Relaxed structures from a DFT study of these cases:
- a 2-atom Co cluster on bare MgO(100)
- a single Co adatom on bare MgO(100)
- a 3-atom Co cluster on bare MgO(100)
- a 4-atom Co cluster on bare MgO(100)
- a 5-atom Co cluster on bare MgO(100)
- a 6-atom Co cluster on bare MgO(100)

They can include metastable forms and reference structures, such as a clean host or a free molecule. Learned potentials proposed many of the starting structures, and made any amorphous part.

A clean slab (48 Mg and 48 O atoms), relaxed in r2SCAN+rVV10 with the first 32 atoms held:
96
Lattice="11.8655 0 0 0 11.8655 0 0 0 22.7" pbc="T T F"
O 1.465 1.476 2
O 4.431 1.476 2
O 7.398 1.476 2
O 10.364 1.476 2
Mg 2.948 2.96 2.04
Mg 5.915 2.96 2.04
Mg 8.881 2.96 2.04
Mg 11.847 2.96 2.04
O 1.465 4.443 2
O 4.431 4.443 2
O 7.398 4.443 2
O 10.364 4.443 2
Mg 2.948 5.926 2.04
Mg 5.915 5.926 2.04
Mg 8.881 5.926 2.04
Mg 11.847 5.926 2.04
O 1.465 7.409 2
O 4.431 7.409 2
O 7.398 7.409 2
O 10.364 7.409 2
Mg 2.948 8.892 2.04
Mg 5.915 8.892 2.04
Mg 8.881 8.892 2.04
Mg 11.847 8.892 2.04
O 1.465 10.376 2
O 4.431 10.376 2
O 7.398 10.376 2
O 10.364 10.376 2
Mg 2.948 11.859 2.04
Mg 5.915 11.859 2.04
Mg 8.881 11.859 2.04
Mg 11.847 11.859 2.04
Mg 1.465 1.476 4.121
Mg 4.431 1.476 4.121
Mg 7.398 1.476 4.121
Mg 10.364 1.476 4.121
O 2.948 2.96 4.121
O 5.915 2.96 4.121
O 8.881 2.96 4.121
O 11.847 2.96 4.121
Mg 1.465 4.443 4.121
Mg 4.431 4.443 4.121
Mg 7.398 4.443 4.121
Mg 10.364 4.443 4.121
O 2.948 5.926 4.121
O 5.915 5.926 4.121
O 8.881 5.926 4.121
O 11.847 5.926 4.121
Mg 1.465 7.409 4.121
Mg 4.431 7.409 4.121
Mg 7.398 7.409 4.121
Mg 10.364 7.409 4.121
O 2.948 8.892 4.121
O 5.915 8.892 4.121
O 8.881 8.892 4.121
O 11.847 8.892 4.121
Mg 1.465 10.376 4.121
Mg 4.431 10.376 4.121
Mg 7.398 10.376 4.121
Mg 10.364 10.376 4.121
O 2.948 11.859 4.121
O 5.915 11.859 4.121
O 8.881 11.859 4.121
O 11.847 11.859 4.121
O 1.465 1.476 6.242
O 4.431 1.476 6.242
O 7.398 1.476 6.242
O 10.364 1.476 6.242
Mg 2.948 2.96 6.202
Mg 5.915 2.96 6.202
Mg 8.881 2.96 6.202
Mg 11.847 2.96 6.202
O 1.465 4.443 6.242
O 4.431 4.443 6.242
O 7.398 4.443 6.242
O 10.364 4.443 6.242
Mg 2.948 5.926 6.202
Mg 5.915 5.926 6.202
Mg 8.881 5.926 6.202
Mg 11.847 5.926 6.202
O 1.465 7.409 6.242
O 4.431 7.409 6.242
O 7.398 7.409 6.242
O 10.364 7.409 6.242
Mg 2.948 8.892 6.202
Mg 5.915 8.892 6.202
Mg 8.881 8.892 6.202
Mg 11.847 8.892 6.202
O 1.465 10.376 6.242
O 4.431 10.376 6.242
O 7.398 10.376 6.242
O 10.364 10.376 6.242
Mg 2.948 11.859 6.202
Mg 5.915 11.859 6.202
Mg 8.881 11.859 6.202
Mg 11.847 11.859 6.202

A slab (1 Co, 48 Mg and 48 O atoms, net moment 3 μB), relaxed in r2SCAN+rVV10 with the first 32 atoms held:
97
Lattice="11.8655 0 0 0 11.8655 0 0 0 22.7" pbc="T T F"
O 1.465 1.476 2
O 4.431 1.476 2
O 7.398 1.476 2
O 10.364 1.476 2
Mg 2.948 2.96 2.04
Mg 5.915 2.96 2.04
Mg 8.881 2.96 2.04
Mg 11.847 2.96 2.04
O 1.465 4.443 2
O 4.431 4.443 2
O 7.398 4.443 2
O 10.364 4.443 2
Mg 2.948 5.926 2.04
Mg 5.915 5.926 2.04
Mg 8.881 5.926 2.04
Mg 11.847 5.926 2.04
O 1.465 7.409 2
O 4.431 7.409 2
O 7.398 7.409 2
O 10.364 7.409 2
Mg 2.948 8.892 2.04
Mg 5.915 8.892 2.04
Mg 8.881 8.892 2.04
Mg 11.847 8.892 2.04
O 1.465 10.376 2
O 4.431 10.376 2
O 7.398 10.376 2
O 10.364 10.376 2
Mg 2.948 11.859 2.04
Mg 5.915 11.859 2.04
Mg 8.881 11.859 2.04
Mg 11.847 11.859 2.04
Mg 1.463 1.476 4.119
Mg 4.431 1.476 4.118
Mg 7.4 1.476 4.12
Mg 10.364 1.476 4.118
O 2.946 2.959 4.118
O 5.917 2.959 4.118
O 8.882 2.958 4.118
O 11.846 2.958 4.118
Mg 1.461 4.439 4.119
Mg 4.431 4.441 4.127
Mg 7.402 4.438 4.119
Mg 10.364 4.441 4.12
O 2.955 5.933 4.136
O 5.907 5.934 4.135
O 8.881 5.924 4.118
O 11.847 5.924 4.117
Mg 1.464 7.409 4.128
Mg 4.43 7.409 4.105
Mg 7.399 7.409 4.126
Mg 10.364 7.409 4.119
O 2.955 8.886 4.136
O 5.907 8.884 4.135
O 8.881 8.894 4.118
O 11.847 8.895 4.117
Mg 1.461 10.38 4.119
Mg 4.431 10.377 4.127
Mg 7.402 10.38 4.119
Mg 10.364 10.377 4.12
O 2.946 11.859 4.118
O 5.917 11.859 4.118
O 8.882 11.86 4.118
O 11.846 11.86 4.118
Mg 2.948 0.003 6.203
Mg 5.915 0.002 6.203
O 1.465 1.476 6.237
O 4.432 1.476 6.236
O 7.398 1.476 6.238
O 10.364 1.476 6.238
Mg 2.948 2.95 6.203
Mg 5.915 2.951 6.203
Mg 8.884 2.957 6.203
Mg 11.845 2.957 6.203
O 1.453 4.43 6.233
O 4.433 4.436 6.224
O 7.409 4.432 6.234
O 10.364 4.443 6.237
Mg 2.9 5.874 6.229
Mg 5.963 5.879 6.224
Mg 8.89 5.926 6.203
Mg 11.839 5.926 6.204
O 1.458 7.409 6.223
O 7.403 7.409 6.225
O 10.363 7.409 6.236
Mg 2.9 8.944 6.229
Mg 5.963 8.939 6.224
Mg 8.89 8.893 6.203
Mg 11.839 8.892 6.204
O 1.453 10.388 6.233
O 4.433 10.382 6.224
O 7.409 10.386 6.234
O 10.364 10.376 6.237
Mg 8.884 11.861 6.203
Mg 11.845 11.862 6.203
O 4.431 7.409 6.33
Co 4.348 7.409 8.232

A clean slab (48 Mg and 48 O atoms), relaxed in PBEsol with the first 32 atoms held:
96
Lattice="11.8655 0 0 0 11.8655 0 0 0 22.7" pbc="T T F"
O 1.465 1.476 2
O 4.431 1.476 2
O 7.398 1.476 2
O 10.364 1.476 2
Mg 2.948 2.96 2.04
Mg 5.915 2.96 2.04
Mg 8.881 2.96 2.04
Mg 11.847 2.96 2.04
O 1.465 4.443 2
O 4.431 4.443 2
O 7.398 4.443 2
O 10.364 4.443 2
Mg 2.948 5.926 2.04
Mg 5.915 5.926 2.04
Mg 8.881 5.926 2.04
Mg 11.847 5.926 2.04
O 1.465 7.409 2
O 4.431 7.409 2
O 7.398 7.409 2
O 10.364 7.409 2
Mg 2.948 8.892 2.04
Mg 5.915 8.892 2.04
Mg 8.881 8.892 2.04
Mg 11.847 8.892 2.04
O 1.465 10.376 2
O 4.431 10.376 2
O 7.398 10.376 2
O 10.364 10.376 2
Mg 2.948 11.859 2.04
Mg 5.915 11.859 2.04
Mg 8.881 11.859 2.04
Mg 11.847 11.859 2.04
Mg 1.465 1.476 4.135
Mg 4.431 1.476 4.135
Mg 7.398 1.476 4.135
Mg 10.364 1.476 4.135
O 2.948 2.96 4.135
O 5.915 2.96 4.135
O 8.881 2.96 4.135
O 11.847 2.96 4.135
Mg 1.465 4.443 4.135
Mg 4.431 4.443 4.135
Mg 7.398 4.443 4.135
Mg 10.364 4.443 4.135
O 2.948 5.926 4.135
O 5.915 5.926 4.135
O 8.881 5.926 4.135
O 11.847 5.926 4.135
Mg 1.465 7.409 4.135
Mg 4.431 7.409 4.135
Mg 7.398 7.409 4.135
Mg 10.364 7.409 4.135
O 2.948 8.892 4.135
O 5.915 8.892 4.135
O 8.881 8.892 4.135
O 11.847 8.892 4.135
Mg 1.465 10.376 4.135
Mg 4.431 10.376 4.135
Mg 7.398 10.376 4.135
Mg 10.364 10.376 4.135
O 2.948 11.859 4.135
O 5.915 11.859 4.135
O 8.881 11.859 4.135
O 11.847 11.859 4.135
Mg 2.948 2.96 6.227
Mg 5.915 2.96 6.227
Mg 8.881 2.96 6.227
Mg 11.847 2.96 6.227
Mg 2.948 5.926 6.227
Mg 5.915 5.926 6.227
Mg 8.881 5.926 6.227
Mg 11.847 5.926 6.227
Mg 2.948 8.892 6.227
Mg 5.915 8.892 6.227
Mg 8.881 8.892 6.227
Mg 11.847 8.892 6.227
Mg 2.948 11.859 6.227
Mg 5.915 11.859 6.227
Mg 8.881 11.859 6.227
Mg 11.847 11.859 6.227
O 1.465 1.476 6.272
O 4.431 1.476 6.272
O 7.398 1.476 6.272
O 10.364 1.476 6.272
O 1.465 4.443 6.272
O 4.431 4.443 6.272
O 7.398 4.443 6.272
O 10.364 4.443 6.272
O 1.465 7.409 6.272
O 4.431 7.409 6.272
O 7.398 7.409 6.272
O 10.364 7.409 6.272
O 1.465 10.376 6.272
O 4.431 10.376 6.272
O 7.398 10.376 6.272
O 10.364 10.376 6.272

A slab (1 Co, 48 Mg and 48 O atoms, net moment 3 μB), relaxed in PBEsol with the first 32 atoms held:
97
Lattice="11.8655 0 0 0 11.8655 0 0 0 22.7" pbc="T T F"
O 1.465 1.476 2
O 4.431 1.476 2
O 7.398 1.476 2
O 10.364 1.476 2
Mg 2.948 2.96 2.04
Mg 5.915 2.96 2.04
Mg 8.881 2.96 2.04
Mg 11.847 2.96 2.04
O 1.465 4.443 2
O 4.431 4.443 2
O 7.398 4.443 2
O 10.364 4.443 2
Mg 2.948 5.926 2.04
Mg 5.915 5.926 2.04
Mg 8.881 5.926 2.04
Mg 11.847 5.926 2.04
O 1.465 7.409 2
O 4.431 7.409 2
O 7.398 7.409 2
O 10.364 7.409 2
Mg 2.948 8.892 2.04
Mg 5.915 8.892 2.04
Mg 8.881 8.892 2.04
Mg 11.847 8.892 2.04
O 1.465 10.376 2
O 4.431 10.376 2
O 7.398 10.376 2
O 10.364 10.376 2
Mg 2.948 11.859 2.04
Mg 5.915 11.859 2.04
Mg 8.881 11.859 2.04
Mg 11.847 11.859 2.04
Mg 1.463 1.476 4.133
Mg 4.431 1.476 4.132
Mg 7.399 1.476 4.134
Mg 10.364 1.476 4.132
O 2.946 2.96 4.131
O 5.917 2.96 4.131
O 8.882 2.958 4.131
O 11.846 2.958 4.131
Mg 1.461 4.439 4.133
Mg 4.431 4.442 4.142
Mg 7.402 4.439 4.133
Mg 10.364 4.441 4.134
O 8.88 5.924 4.131
O 11.847 5.924 4.131
Mg 1.464 7.409 4.143
Mg 4.43 7.409 4.114
Mg 7.399 7.409 4.141
Mg 10.364 7.409 4.132
O 8.88 8.894 4.131
O 11.847 8.894 4.131
Mg 1.461 10.38 4.133
Mg 4.431 10.377 4.141
Mg 7.402 10.38 4.133
Mg 10.364 10.377 4.134
O 2.946 11.859 4.131
O 5.917 11.858 4.131
O 8.882 11.86 4.131
O 11.846 11.86 4.131
O 2.956 5.934 4.153
O 5.906 5.935 4.152
O 2.956 8.884 4.153
O 5.906 8.884 4.152
Mg 2.948 0.003 6.228
Mg 5.915 0.003 6.228
Mg 2.948 2.95 6.228
Mg 5.915 2.95 6.228
Mg 8.884 2.956 6.228
Mg 11.844 2.956 6.228
Mg 8.89 5.926 6.228
Mg 11.838 5.926 6.229
Mg 8.89 8.893 6.228
Mg 11.838 8.893 6.229
Mg 8.884 11.862 6.228
Mg 11.844 11.862 6.228
O 1.464 1.476 6.267
O 4.431 1.476 6.265
O 7.398 1.476 6.267
O 10.364 1.476 6.268
O 1.451 4.428 6.263
O 4.433 4.436 6.253
O 7.411 4.43 6.265
O 10.364 4.442 6.267
Mg 2.897 5.872 6.26
Mg 5.966 5.876 6.255
O 1.457 7.409 6.253
O 7.403 7.409 6.255
O 10.363 7.409 6.266
Mg 2.897 8.947 6.26
Mg 5.966 8.942 6.255
O 1.451 10.39 6.263
O 4.433 10.382 6.253
O 7.411 10.388 6.264
O 10.364 10.376 6.267
O 4.433 7.409 6.352
Co 4.355 7.41 8.212

A clean slab (48 Mg and 48 O atoms), relaxed in rev-vdW-DF2 with the first 32 atoms held:
96
Lattice="11.8655 0 0 0 11.8655 0 0 0 22.7" pbc="T T F"
O 1.465 1.476 2
O 4.431 1.476 2
O 7.398 1.476 2
O 10.364 1.476 2
Mg 2.948 2.96 2.04
Mg 5.915 2.96 2.04
Mg 8.881 2.96 2.04
Mg 11.847 2.96 2.04
O 1.465 4.443 2
O 4.431 4.443 2
O 7.398 4.443 2
O 10.364 4.443 2
Mg 2.948 5.926 2.04
Mg 5.915 5.926 2.04
Mg 8.881 5.926 2.04
Mg 11.847 5.926 2.04
O 1.465 7.409 2
O 4.431 7.409 2
O 7.398 7.409 2
O 10.364 7.409 2
Mg 2.948 8.892 2.04
Mg 5.915 8.892 2.04
Mg 8.881 8.892 2.04
Mg 11.847 8.892 2.04
O 1.465 10.376 2
O 4.431 10.376 2
O 7.398 10.376 2
O 10.364 10.376 2
Mg 2.948 11.859 2.04
Mg 5.915 11.859 2.04
Mg 8.881 11.859 2.04
Mg 11.847 11.859 2.04
Mg 1.465 1.476 4.151
Mg 4.431 1.476 4.151
Mg 7.398 1.476 4.151
Mg 10.364 1.476 4.151
O 2.948 2.96 4.152
O 5.915 2.96 4.152
O 8.881 2.96 4.152
O 11.847 2.96 4.152
Mg 1.465 4.443 4.151
Mg 4.431 4.443 4.151
Mg 7.398 4.443 4.151
Mg 10.364 4.443 4.151
O 2.948 5.926 4.152
O 5.915 5.926 4.152
O 8.881 5.926 4.152
O 11.847 5.926 4.152
Mg 1.465 7.409 4.151
Mg 4.431 7.409 4.151
Mg 7.398 7.409 4.151
Mg 10.364 7.409 4.151
O 2.948 8.892 4.152
O 5.915 8.892 4.152
O 8.881 8.892 4.152
O 11.847 8.892 4.152
Mg 1.465 10.376 4.151
Mg 4.431 10.376 4.151
Mg 7.398 10.376 4.151
Mg 10.364 10.376 4.151
O 2.948 11.859 4.152
O 5.915 11.859 4.152
O 8.881 11.859 4.152
O 11.847 11.859 4.152
O 1.465 1.476 6.301
O 4.431 1.476 6.301
O 7.398 1.476 6.301
O 10.364 1.476 6.301
Mg 2.948 2.96 6.264
Mg 5.915 2.96 6.264
Mg 8.881 2.96 6.264
Mg 11.847 2.96 6.264
O 1.465 4.443 6.301
O 4.431 4.443 6.301
O 7.398 4.443 6.301
O 10.364 4.443 6.301
Mg 2.948 5.926 6.264
Mg 5.915 5.926 6.264
Mg 8.881 5.926 6.264
Mg 11.847 5.926 6.264
O 1.465 7.409 6.301
O 4.431 7.409 6.301
O 7.398 7.409 6.301
O 10.364 7.409 6.301
Mg 2.948 8.892 6.264
Mg 5.915 8.892 6.264
Mg 8.881 8.892 6.264
Mg 11.847 8.892 6.264
O 1.465 10.376 6.301
O 4.431 10.376 6.301
O 7.398 10.376 6.301
O 10.364 10.376 6.301
Mg 2.948 11.859 6.264
Mg 5.915 11.859 6.264
Mg 8.881 11.859 6.264
Mg 11.847 11.859 6.264

A slab (1 Co, 48 Mg and 48 O atoms, net moment 3 μB), relaxed in rev-vdW-DF2 with the first 32 atoms held:
97
Lattice="11.8655 0 0 0 11.8655 0 0 0 22.7" pbc="T T F"
O 1.465 1.476 2
O 4.431 1.476 2
O 7.398 1.476 2
O 10.364 1.476 2
Mg 2.948 2.96 2.04
Mg 5.915 2.96 2.04
Mg 8.881 2.96 2.04
Mg 11.847 2.96 2.04
O 1.465 4.443 2
O 4.431 4.443 2
O 7.398 4.443 2
O 10.364 4.443 2
Mg 2.948 5.926 2.04
Mg 5.915 5.926 2.04
Mg 8.881 5.926 2.04
Mg 11.847 5.926 2.04
O 1.465 7.409 2
O 4.431 7.409 2
O 7.398 7.409 2
O 10.364 7.409 2
Mg 2.948 8.892 2.04
Mg 5.915 8.892 2.04
Mg 8.881 8.892 2.04
Mg 11.847 8.892 2.04
O 1.465 10.376 2
O 4.431 10.376 2
O 7.398 10.376 2
O 10.364 10.376 2
Mg 2.948 11.859 2.04
Mg 5.915 11.859 2.04
Mg 8.881 11.859 2.04
Mg 11.847 11.859 2.04
Mg 1.464 1.476 4.149
Mg 4.431 1.476 4.147
Mg 7.399 1.476 4.149
Mg 10.364 1.476 4.148
O 2.947 2.96 4.148
O 5.917 2.96 4.147
O 8.882 2.959 4.148
O 11.846 2.958 4.148
Mg 1.462 4.439 4.149
Mg 7.401 4.439 4.149
Mg 10.364 4.441 4.15
O 8.88 5.924 4.148
O 11.848 5.924 4.148
Mg 4.43 7.409 4.128
Mg 10.364 7.409 4.148
O 8.88 8.894 4.148
O 11.848 8.894 4.148
Mg 1.461 10.379 4.149
Mg 7.401 10.379 4.149
Mg 10.364 10.377 4.15
O 2.947 11.858 4.148
O 5.917 11.858 4.148
O 8.882 11.86 4.148
O 11.846 11.86 4.148
Mg 4.431 4.442 4.158
O 2.957 5.934 4.169
O 5.906 5.935 4.169
Mg 1.464 7.409 4.159
Mg 7.399 7.409 4.158
O 2.957 8.884 4.169
O 5.906 8.883 4.168
Mg 4.431 10.377 4.158
Mg 2.948 0.003 6.264
Mg 5.914 0.002 6.264
O 1.465 1.476 6.295
O 4.431 1.476 6.293
O 7.398 1.476 6.295
O 10.364 1.476 6.297
Mg 2.948 2.95 6.264
Mg 5.915 2.951 6.264
Mg 8.884 2.957 6.264
Mg 11.845 2.957 6.264
O 1.453 4.43 6.293
O 4.433 4.437 6.282
O 7.409 4.432 6.294
O 10.364 4.443 6.295
Mg 2.899 5.875 6.296
Mg 5.963 5.879 6.291
Mg 8.89 5.926 6.264
Mg 11.838 5.926 6.265
O 1.459 7.409 6.282
O 7.402 7.409 6.283
O 10.363 7.409 6.294
Mg 2.899 8.944 6.296
Mg 5.963 8.939 6.291
Mg 8.89 8.892 6.264
Mg 11.838 8.892 6.265
O 1.453 10.388 6.293
O 4.433 10.381 6.282
O 7.409 10.387 6.294
O 10.364 10.376 6.295
Mg 8.884 11.862 6.264
Mg 11.845 11.862 6.264
O 4.433 7.409 6.411
Co 4.352 7.416 8.317

A slab (2 Co, 48 Mg and 48 O atoms, net moment 4 μB), relaxed in r2SCAN+rVV10 with the first 32 atoms held:
98
Lattice="11.8655 0 0 0 11.8655 0 0 0 22.7" pbc="T T F"
O 1.465 1.476 2
O 4.431 1.476 2
O 7.398 1.476 2
O 10.364 1.476 2
Mg 2.948 2.96 2.04
Mg 5.915 2.96 2.04
Mg 8.881 2.96 2.04
Mg 11.847 2.96 2.04
O 1.465 4.443 2
O 4.431 4.443 2
O 7.398 4.443 2
O 10.364 4.443 2
Mg 2.948 5.926 2.04
Mg 5.915 5.926 2.04
Mg 8.881 5.926 2.04
Mg 11.847 5.926 2.04
O 1.465 7.409 2
O 4.431 7.409 2
O 7.398 7.409 2
O 10.364 7.409 2
Mg 2.948 8.892 2.04
Mg 5.915 8.892 2.04
Mg 8.881 8.892 2.04
Mg 11.847 8.892 2.04
O 1.465 10.376 2
O 4.431 10.376 2
O 7.398 10.376 2
O 10.364 10.376 2
Mg 2.948 11.859 2.04
Mg 5.915 11.859 2.04
Mg 8.881 11.859 2.04
Mg 11.847 11.859 2.04
Mg 1.471 1.481 4.114
Mg 4.431 1.478 4.116
Mg 7.392 1.48 4.115
Mg 10.363 1.479 4.12
O 2.95 2.96 4.115
O 5.912 2.959 4.115
O 8.878 2.96 4.115
O 11.85 2.959 4.115
Mg 1.471 4.439 4.115
Mg 4.431 4.442 4.116
Mg 7.391 4.438 4.114
Mg 10.365 4.44 4.12
O 2.95 5.922 4.114
O 5.914 5.923 4.114
O 8.884 5.928 4.125
O 11.844 5.928 4.125
Mg 1.47 7.406 4.123
Mg 4.431 7.407 4.115
Mg 7.393 7.407 4.124
Mg 10.364 7.407 4.128
O 2.948 8.893 4.114
O 5.915 8.892 4.114
Mg 1.469 10.378 4.124
Mg 4.431 10.378 4.115
Mg 7.393 10.379 4.123
Mg 10.364 10.378 4.128
O 2.949 11.862 4.114
O 5.913 11.863 4.113
O 8.884 11.856 4.126
O 11.844 11.856 4.125
O 8.896 8.893 4.162
O 11.833 8.892 4.161
Mg 0.023 0.047 6.201
Mg 8.841 0.043 6.21
O 1.474 1.488 6.23
O 4.431 1.477 6.234
O 7.389 1.487 6.231
O 10.364 1.49 6.229
Mg 2.953 2.96 6.201
Mg 5.91 2.959 6.201
Mg 8.882 2.958 6.202
Mg 11.846 2.961 6.202
O 1.474 4.433 6.231
O 4.432 4.442 6.234
O 7.388 4.432 6.23
O 10.364 4.429 6.229
Mg 0.022 5.877 6.211
Mg 2.959 5.924 6.201
Mg 5.904 5.924 6.201
Mg 8.84 5.872 6.201
O 1.491 7.393 6.214
O 4.432 7.409 6.23
O 7.375 7.393 6.22
Mg 2.969 8.892 6.202
Mg 5.893 8.893 6.202
O 1.487 10.392 6.22
O 4.431 10.376 6.23
O 7.372 10.392 6.214
Mg 2.959 11.861 6.201
Mg 5.904 11.861 6.201
O 10.362 7.315 6.299
Mg 0.095 8.886 6.274
Mg 8.768 8.898 6.273
O 10.366 10.47 6.3
Co 10.34 7.805 8.181
Co 10.391 9.98 8.18

A slab (2 Co, 48 Mg and 48 O atoms, net moment 4 μB), relaxed in r2SCAN+rVV10 with the first 32 atoms held:
98
Lattice="11.8655 0 0 0 11.8655 0 0 0 22.7" pbc="T T F"
O 1.465 1.476 2
O 4.431 1.476 2
O 7.398 1.476 2
O 10.364 1.476 2
Mg 2.948 2.96 2.04
Mg 5.915 2.96 2.04
Mg 8.881 2.96 2.04
Mg 11.847 2.96 2.04
O 1.465 4.443 2
O 4.431 4.443 2
O 7.398 4.443 2
O 10.364 4.443 2
Mg 2.948 5.926 2.04
Mg 5.915 5.926 2.04
Mg 8.881 5.926 2.04
Mg 11.847 5.926 2.04
O 1.465 7.409 2
O 4.431 7.409 2
O 7.398 7.409 2
O 10.364 7.409 2
Mg 2.948 8.892 2.04
Mg 5.915 8.892 2.04
Mg 8.881 8.892 2.04
Mg 11.847 8.892 2.04
O 1.465 10.376 2
O 4.431 10.376 2
O 7.398 10.376 2
O 10.364 10.376 2
Mg 2.948 11.859 2.04
Mg 5.915 11.859 2.04
Mg 8.881 11.859 2.04
Mg 11.847 11.859 2.04
O 2.942 0.004 4.137
O 11.855 0.002 4.146
Mg 1.463 1.473 4.108
Mg 4.434 1.475 4.124
Mg 7.399 1.476 4.117
Mg 10.366 1.471 4.128
O 2.944 2.956 4.129
O 5.914 2.962 4.118
O 8.881 2.962 4.116
O 11.857 2.954 4.136
Mg 1.464 4.446 4.124
Mg 4.438 4.45 4.114
Mg 7.399 4.444 4.119
Mg 10.359 4.446 4.117
O 2.949 5.925 4.119
O 5.915 5.927 4.118
O 8.88 5.926 4.118
O 11.846 5.924 4.119
Mg 1.464 7.411 4.118
Mg 4.432 7.411 4.12
Mg 7.398 7.409 4.118
Mg 10.362 7.41 4.12
O 2.95 8.892 4.116
O 5.915 8.891 4.118
O 8.877 8.889 4.116
O 11.844 8.89 4.118
Mg 1.46 10.378 4.13
Mg 4.434 10.371 4.118
Mg 7.398 10.374 4.12
Mg 10.361 10.373 4.121
O 5.913 11.858 4.118
O 8.879 11.856 4.117
O 4.439 1.48 6.232
O 7.397 1.476 6.235
O 10.354 1.48 6.215
Mg 3.002 3.011 6.197
Mg 5.927 2.959 6.202
Mg 8.873 2.958 6.202
Mg 11.794 3.006 6.219
O 1.467 4.447 6.236
O 7.398 4.443 6.237
O 4.442 4.454 6.235
O 10.354 4.453 6.234
Mg 2.948 5.938 6.202
Mg 5.918 5.93 6.202
Mg 8.879 5.928 6.202
Mg 11.846 5.935 6.202
O 1.464 7.407 6.235
O 4.431 7.409 6.237
O 7.397 7.408 6.238
O 10.363 7.406 6.237
Mg 2.945 8.886 6.203
Mg 5.916 8.89 6.203
Mg 8.876 8.887 6.202
Mg 11.847 8.882 6.205
O 1.468 10.366 6.211
O 4.443 10.364 6.234
O 7.394 10.375 6.237
O 10.339 10.352 6.228
Mg 2.998 11.806 6.226
Mg 5.924 11.858 6.203
Mg 8.87 11.858 6.205
O 1.51 1.521 6.32
Mg 11.774 11.788 6.286
Co 1.319 1.28 8.157
Co 0.21 0.009 9.53

A slab (2 Co, 48 Mg and 48 O atoms, net moment 4 μB), relaxed in r2SCAN+rVV10 with the first 32 atoms held:
98
Lattice="11.8655 0 0 0 11.8655 0 0 0 22.7" pbc="T T F"
O 1.465 1.476 2
O 4.431 1.476 2
O 7.398 1.476 2
O 10.364 1.476 2
Mg 2.948 2.96 2.04
Mg 5.915 2.96 2.04
Mg 8.881 2.96 2.04
Mg 11.847 2.96 2.04
O 1.465 4.443 2
O 4.431 4.443 2
O 7.398 4.443 2
O 10.364 4.443 2
Mg 2.948 5.926 2.04
Mg 5.915 5.926 2.04
Mg 8.881 5.926 2.04
Mg 11.847 5.926 2.04
O 1.465 7.409 2
O 4.431 7.409 2
O 7.398 7.409 2
O 10.364 7.409 2
Mg 2.948 8.892 2.04
Mg 5.915 8.892 2.04
Mg 8.881 8.892 2.04
Mg 11.847 8.892 2.04
O 1.465 10.376 2
O 4.431 10.376 2
O 7.398 10.376 2
O 10.364 10.376 2
Mg 2.948 11.859 2.04
Mg 5.915 11.859 2.04
Mg 8.881 11.859 2.04
Mg 11.847 11.859 2.04
Mg 1.465 1.475 4.118
Mg 4.426 1.472 4.116
Mg 7.398 1.476 4.126
Mg 10.369 1.472 4.116
O 2.948 2.957 4.115
O 5.921 2.966 4.132
O 8.874 2.966 4.132
O 11.848 2.957 4.115
Mg 1.465 4.443 4.116
Mg 4.429 4.443 4.122
Mg 7.398 4.443 4.103
Mg 10.367 4.443 4.122
O 2.948 5.928 4.115
O 5.921 5.92 4.132
O 8.874 5.92 4.132
O 11.848 5.928 4.115
Mg 1.465 7.411 4.118
Mg 4.426 7.414 4.116
Mg 7.398 7.409 4.126
Mg 10.369 7.414 4.116
O 2.947 8.894 4.116
O 5.914 8.891 4.118
O 8.881 8.891 4.119
O 11.848 8.894 4.116
Mg 1.465 10.376 4.117
Mg 4.43 10.376 4.119
Mg 7.398 10.376 4.118
Mg 10.365 10.376 4.119
O 2.947 11.857 4.116
O 5.914 11.86 4.119
O 8.881 11.86 4.119
O 11.848 11.857 4.116
O 1.465 1.476 6.233
O 4.42 1.465 6.229
O 7.398 1.479 6.232
O 10.376 1.465 6.229
Mg 5.861 2.914 6.218
Mg 8.935 2.914 6.218
Mg 2.938 2.96 6.199
Mg 11.857 2.96 6.199
O 1.465 4.443 6.23
O 4.423 4.443 6.216
O 10.373 4.443 6.216
Mg 2.938 5.925 6.199
Mg 11.857 5.925 6.199
Mg 5.86 5.972 6.218
Mg 8.935 5.971 6.218
O 1.465 7.409 6.233
O 4.42 7.42 6.229
O 7.398 7.407 6.232
O 10.376 7.42 6.229
Mg 2.945 8.895 6.199
Mg 5.914 8.9 6.203
Mg 8.881 8.9 6.203
Mg 11.85 8.895 6.199
O 1.465 10.376 6.234
O 4.431 10.376 6.234
O 7.398 10.376 6.233
O 10.364 10.376 6.234
Mg 2.945 11.856 6.199
Mg 5.914 11.851 6.203
Mg 8.881 11.851 6.203
Mg 11.85 11.856 6.199
O 7.398 4.443 6.298
Co 7.397 4.444 8.181
Co 7.399 4.451 10.351
